Relaxed structures: Ibam SiSe2(100) on R-3m YOF(0001)

2 cells of SiSe2(100) on 9 of YOF(0001), with [011] along [1-210]; the film is strained by +2.0% and −2.9% in the plane and −0.7% along its normal. The learned potential PET-MAD placed the film on the substrate, for up to three pairs of terminations. DFT then relaxed up to 6 Å on each side of the interface, with the rest of the substrate held and the rest of the film rigid, and the same atoms of each slab alone.

The interface (54 F, 54 O, 48 Se, 24 Si and 54 Y atoms), relaxed in r2SCAN+rVV10:
234
Lattice="11.3581 0 0 -5.6791 9.8364 0 0 0 51.2" pbc="T T F"
F 1.896 1.097 6.765
F 5.682 1.097 6.765
F 9.468 1.097 6.765
F 0.002 4.375 6.765
F 3.789 4.375 6.765
F 7.575 4.375 6.765
F -1.891 7.654 6.765
F 1.896 7.654 6.765
F 5.682 7.654 6.765
Y 0 2.186 7.827
Y 3.786 2.186 7.827
Y 7.572 2.186 7.827
Y -1.893 5.464 7.827
Y 1.893 5.464 7.827
Y 5.679 5.464 7.827
Y -3.786 8.743 7.827
Y 0 8.743 7.827
Y 3.786 8.743 7.827
O 0.002 0 8.399
O 3.788 0 8.399
O 7.574 0 8.399
O -1.892 3.279 8.399
O 1.894 3.279 8.399
O 5.681 3.279 8.399
O -3.784 6.558 8.399
O 0.001 6.558 8.399
O 3.788 6.558 8.399
O 0 2.186 10.084
O 3.787 2.186 10.084
O 7.573 2.186 10.084
O -1.893 5.465 10.084
O 1.894 5.465 10.084
O 5.68 5.465 10.084
O -3.785 8.744 10.084
O 0.001 8.744 10.084
O 3.787 8.744 10.084
Y -0.001 0.001 10.646
Y 3.785 0.001 10.646
Y 7.571 0.001 10.646
Y -1.894 3.279 10.646
Y 1.892 3.279 10.646
Y 5.678 3.279 10.646
Y -3.787 6.558 10.646
Y -0.001 6.558 10.646
Y 3.785 6.558 10.646
F 1.893 1.093 11.706
F 5.679 1.093 11.706
F 9.465 1.093 11.706
F 0 4.372 11.706
F 3.786 4.372 11.706
F 7.572 4.372 11.706
F -1.893 7.651 11.706
F 1.893 7.651 11.706
F 5.679 7.651 11.706
F 0 0 13.062
F 3.786 0 13.062
F 7.572 0 13.062
F -1.893 3.279 13.062
F 1.893 3.279 13.062
F 5.679 3.279 13.062
F -3.786 6.558 13.062
F 0 6.558 13.062
F 3.786 6.558 13.062
Y 1.893 1.093 14.108
Y 5.679 1.093 14.108
Y 9.465 1.093 14.108
Y 0 4.372 14.108
Y 3.786 4.372 14.108
Y 7.572 4.372 14.108
Y -1.893 7.651 14.108
Y 1.893 7.651 14.108
Y 5.679 7.651 14.108
O 0 2.186 14.664
O 3.786 2.186 14.664
O 7.572 2.186 14.664
O -1.893 5.465 14.664
O 1.893 5.465 14.664
O 5.679 5.465 14.664
O -3.786 8.743 14.664
O 0 8.743 14.664
O 3.786 8.743 14.664
O 1.893 1.093 16.381
O 5.679 1.093 16.381
O 9.465 1.093 16.381
O 0 4.372 16.381
O 3.786 4.372 16.381
O 7.572 4.372 16.381
O -1.893 7.651 16.381
O 1.893 7.651 16.381
O 5.679 7.651 16.381
Y 0 2.186 16.936
Y 3.786 2.186 16.936
Y 7.572 2.186 16.936
Y -1.893 5.465 16.936
Y 1.893 5.465 16.936
Y 5.679 5.465 16.936
Y -3.786 8.743 16.936
Y 0 8.743 16.936
Y 3.786 8.743 16.936
F 0 0 17.983
F 3.786 0 17.983
F 7.572 0 17.983
F -1.893 3.279 17.983
F 1.893 3.279 17.983
F 5.679 3.279 17.983
F -3.786 6.558 17.983
F 0 6.558 17.983
F 3.786 6.558 17.983
F 3.783 2.188 19.349
F 5.681 5.464 19.35
F -3.785 8.742 19.35
F -0.004 2.189 19.352
F 7.573 2.188 19.353
F -1.891 5.463 19.352
F 1.888 5.466 19.352
F -0.002 8.742 19.353
F 3.783 8.745 19.353
Y 7.567 0.002 20.402
Y -1.893 3.28 20.407
Y 1.89 3.28 20.4
Y 5.678 3.282 20.395
Y -3.784 6.556 20.4
Y -0.001 6.556 20.407
Y 3.785 6.56 20.398
Y -1.896 9.835 20.395
Y 5.676 9.835 20.398
O 1.889 1.094 20.957
O 5.671 1.097 20.957
O 9.463 1.095 20.967
O -0.002 4.373 20.975
O 3.783 4.374 20.957
O 7.575 4.373 20.967
O -1.893 7.647 20.967
O 5.684 7.648 20.958
O 1.89 7.65 20.967
O 7.559 0.007 22.644
O 1.895 3.277 22.649
O 5.677 3.287 22.64
O 3.795 6.563 22.641
O -1.902 9.833 22.64
O 5.678 9.826 22.642
O -1.895 3.283 22.665
O -3.786 6.557 22.655
O -0.005 6.557 22.665
Y 1.892 1.088 23.204
Y 5.668 1.099 23.206
Y 9.462 1.089 23.218
Y 0.003 4.37 23.229
Y 3.789 4.375 23.204
Y 7.568 4.373 23.219
Y 5.679 7.65 23.211
Y -1.897 7.653 23.219
Y 1.894 7.655 23.218
F 0.013 2.148 24.242
F 1.933 5.473 24.241
F 3.756 8.76 24.232
F 3.787 2.185 24.275
F 7.536 2.189 24.27
F -1.891 5.464 24.309
F 5.673 5.466 24.291
F -3.79 8.747 24.291
F -0.022 8.773 24.269
Se 1.389 3.582 26.647
Se 9.291 2.039 26.902
Se 1.007 7.35 26.896
Se 4.682 8.247 27.181
Si -0.289 2.899 28.019
Si 1.149 5.381 28.014
Si 9.874 0.326 28.293
Si 2.779 7.705 28.289
Se -0.738 4.819 29.159
Se 0.286 1.186 29.416
Se 2.921 5.741 29.409
Se 2.471 9.518 29.628
Se 3.824 2.184 29.905
Se 7.345 3.438 29.906
Se 6.658 7.106 29.928
Se -1.171 8.359 29.906
Si 4.167 0.353 31.211
Si 5.585 2.812 31.197
Si 7.01 5.269 31.217
Si -2.929 7.728 31.203
Se 5.927 0.986 32.502
Se 5.254 4.633 32.508
Se -2.591 5.904 32.502
Se -3.265 9.551 32.508
Se 9.508 2.178 32.889
Se 1.669 3.445 32.886
Se 0.99 7.097 32.889
Se 4.508 8.363 32.886
Si 9.847 0.352 34.195
Si -0.089 2.812 34.178
Si 1.328 5.27 34.195
Si 2.75 7.73 34.178
Se 0.248 0.986 35.485
Se -0.425 4.633 35.492
Se 3.088 5.904 35.485
Se 2.414 9.551 35.492
Se 3.829 2.178 35.873
Se 7.348 3.445 35.869
Se 6.669 7.097 35.873
Se -1.17 8.363 35.869
Si 4.168 0.352 37.178
Si 5.59 2.812 37.161
Si 7.007 5.27 37.178
Si -2.929 7.73 37.161
Se 5.927 0.986 38.469
Se 5.254 4.633 38.475
Se -2.591 5.904 38.469
Se -3.265 9.551 38.475
Se 9.508 2.178 38.856
Se 1.669 3.445 38.852
Se 0.99 7.097 38.856
Se 4.508 8.363 38.852
Si -0.089 2.811 40.141
Si 2.751 7.729 40.141
Si 9.847 0.351 40.154
Si 1.328 5.269 40.154
Se 0.255 0.975 41.437
Se -0.431 4.64 41.444
Se 3.094 5.894 41.437
Se 2.409 9.559 41.444
Se 3.799 2.199 41.883
Se 7.369 3.414 41.888
Se 6.638 7.117 41.883
Se -1.149 8.332 41.888
Si 4.159 0.348 43.15
Si 6.999 5.266 43.15
Si 5.582 2.806 43.153
Si -2.937 7.724 43.153
Se 5.938 0.958 44.421
Se 5.225 4.651 44.423
Se -2.581 5.876 44.421
Se -3.293 9.569 44.423

The strained slab of Ibam SiSe2(100) alone (48 Se and 24 Si atoms), relaxed in r2SCAN+rVV10:
72
Lattice="11.3581 0 0 -5.6791 9.8364 0 0 0 30.72" pbc="T T F"
Se 9.488 2.192 6.617
Se 1.681 3.416 6.62
Se 0.972 7.108 6.613
Se 4.522 8.338 6.62
Si 9.843 0.348 7.89
Si -0.098 2.808 7.892
Si 1.326 5.265 7.888
Si 2.744 7.725 7.89
Se 0.27 0.957 9.155
Se -0.459 4.66 9.156
Se 3.113 5.873 9.152
Se 2.379 9.575 9.155
Se 3.827 2.186 9.604
Se 7.353 3.44 9.602
Se 6.666 7.102 9.603
Se -1.167 8.359 9.601
Si 4.17 0.353 10.903
Si 5.59 2.814 10.887
Si 7.01 5.27 10.902
Si -2.93 7.731 10.888
Se 5.93 0.988 12.186
Se 5.256 4.635 12.193
Se -2.589 5.906 12.186
Se -3.262 9.553 12.193
Se 9.511 2.18 12.574
Se 1.672 3.447 12.57
Se 0.993 7.099 12.574
Se 4.511 8.365 12.57
Si 9.85 0.354 13.88
Si -0.087 2.814 13.862
Si 1.331 5.272 13.88
Si 2.753 7.732 13.862
Se 0.251 0.988 15.17
Se -0.423 4.635 15.176
Se 3.091 5.906 15.17
Se 2.417 9.553 15.176
Se 3.832 2.18 15.557
Se 7.351 3.447 15.553
Se 6.672 7.099 15.557
Se -1.168 8.365 15.553
Si 5.592 2.814 16.846
Si -2.926 7.732 16.846
Si 4.171 0.354 16.863
Si 7.01 5.272 16.863
Se 5.93 0.988 18.153
Se 5.256 4.635 18.16
Se -2.589 5.906 18.153
Se -3.262 9.553 18.16
Se 9.511 2.18 18.541
Se 1.672 3.447 18.537
Se 0.993 7.099 18.541
Se 4.511 8.365 18.537
Si 9.85 0.353 19.838
Si -0.086 2.812 19.825
Si 1.331 5.271 19.838
Si 2.753 7.731 19.825
Se 0.258 0.977 21.121
Se -0.428 4.642 21.128
Se 3.097 5.896 21.121
Se 2.412 9.561 21.128
Se 3.802 2.201 21.567
Se 7.372 3.416 21.573
Se 6.641 7.119 21.567
Se -1.147 8.334 21.573
Si 4.162 0.35 22.834
Si 5.585 2.808 22.837
Si 7.002 5.268 22.834
Si -2.934 7.726 22.837
Se 5.941 0.96 24.105
Se 5.228 4.653 24.107
Se -2.578 5.878 24.105
Se -3.29 9.571 24.107
